Relaxed structures from a DFT study of W at the coincidence interface of Mo(110) with bcc Ta(110)

They can include metastable forms and reference structures, such as a clean host or a free molecule. Learned potentials proposed many of the starting structures, and made any amorphous part.

A slab (Mo55Ta32W), relaxed in r2SCAN with the first 17 atoms held:
88
Lattice="8.1857 0 0 -2.7286 7.7175 0 0 0 35.09" pbc="T T F"
Ta 0.708 0.125 13.314
Ta 3.364 1.287 13.292
Ta 6.138 2.074 13.314
Ta 0.764 3.126 13.301
Ta 3.575 4.18 13.314
Ta 6.35 4.964 13.292
Ta 0.819 6.128 13.314
Ta 3.491 6.987 13.344
Mo 4.412 0.63 15.666
Mo 1.676 0.697 15.743
Mo 7.089 0.718 15.71
Mo 3.439 3.192 15.743
Mo 6.141 3.328 15.743
Mo -0.281 5.822 15.743
Mo 2.494 5.797 15.71
Mo 5.173 5.881 15.666
Mo 0.693 3.268 15.888
W 0.77 3.117 4.844
Ta 4.832 0.244 6.447
Ta 7.614 1.226 6.377
Ta 2.106 5.013 6.379
Ta 4.886 5.994 6.445
Ta 4.861 3.119 6.457
Ta -0.598 6.978 6.456
Ta 2.22 2.092 6.584
Ta -0.684 4.146 6.58
Ta 3.496 6.978 8.634
Ta 0.752 0.213 8.687
Ta 6.218 2.136 8.686
Ta 3.503 4.102 8.689
Ta 0.781 6.025 8.689
Ta 3.518 1.173 8.764
Ta 0.767 3.12 8.818
Ta 6.2 5.065 8.758
Ta 4.869 0.222 11.006
Ta 7.587 1.194 11.007
Ta 2.123 2.16 11.04
Ta 4.865 3.12 11.006
Ta -0.589 4.08 11.027
Ta 2.127 5.049 11.014
Ta 4.852 6.021 11.001
Ta -0.599 6.976 11.005
Mo 2.562 1.952 17.945
Mo 3.435 7.123 17.946
Mo -0.206 1.981 17.964
Mo 5.268 1.977 17.959
Mo -1.159 4.582 17.957
Mo 1.613 4.551 17.96
Mo 4.33 4.557 17.971
Mo -2.034 7.137 17.966
Mo 0.714 7.111 17.963
Mo 1.612 0.688 20.171
Mo 4.344 0.695 20.181
Mo 7.073 0.696 20.184
Mo 0.713 3.263 20.177
Mo 3.439 3.274 20.171
Mo 6.162 3.266 20.177
Mo -0.202 5.841 20.174
Mo 2.526 5.841 20.184
Mo 5.248 5.842 20.184
Mo -0.207 1.983 22.408
Mo 2.528 1.98 22.435
Mo 5.257 1.979 22.407
Mo 4.344 4.549 22.403
Mo -1.111 4.554 22.411
Mo 1.613 4.558 22.408
Mo -2.017 7.13 22.403
Mo 0.712 7.126 22.406
Mo 3.436 7.126 22.41
Mo 1.633 0.716 24.624
Mo 7.084 0.708 24.647
Mo 3.424 3.247 24.624
Mo 6.158 3.258 24.647
Mo 2.52 5.826 24.647
Mo 5.255 5.842 24.624
Mo -0.195 5.853 24.648
Mo 4.37 0.679 24.659
Mo 0.686 3.284 24.659
Mo 2.53 1.981 26.721
Mo -0.234 2.01 26.797
Mo 5.289 1.955 26.8
Mo 4.345 4.55 26.802
Mo 1.584 4.576 26.798
Mo -2.019 7.133 26.803
Mo 0.743 7.106 26.801
Mo -1.13 4.57 26.89
Mo 3.456 7.113 26.893
Mo 5.255 5.841 28.589
